Relaxed structures from a DFT study of the gas-phase silylation ZrF4 + Si2H6 → Zr(SiH3)F3 + SiH3F

They can include metastable forms and fragments. Learned potentials proposed many of the starting structures.

A free molecule (3 F, 3 H, 1 Si and 1 Zr atoms, singlet), relaxed in ωB97X-D3(BJ):
8
pbc="F F F"
Zr -0.685 -1.185 -0.006
F -1.98 -1.053 1.371
F -1.461 -1.331 -1.728
F 0.605 -2.531 0.332
Si 0.676 1.172 0.006
H 1.364 1.397 1.311
H -0.236 2.331 -0.226
H 1.718 1.201 -1.061

The products' complex (4 F, 6 H, 2 Si and 1 Zr atoms, singlet), relaxed in ωB97X-D3(BJ):
13
pbc="F F F"
Zr 1.747 -0.22 0.127
F 2.663 1.312 -0.535
F 0.09 0.674 -1.335
F 2.952 -0.985 1.372
F 1.263 -1.688 -1.01
Si -0.266 0.357 1.889
H -0.846 -0.887 2.481
H -1.41 1.065 1.228
H 0.164 1.221 3.027
Si -1.326 -0.078 -1.734
H -2.336 0.995 -1.782
H -1.6 -1.069 -0.677
H -1.096 -0.697 -3.052
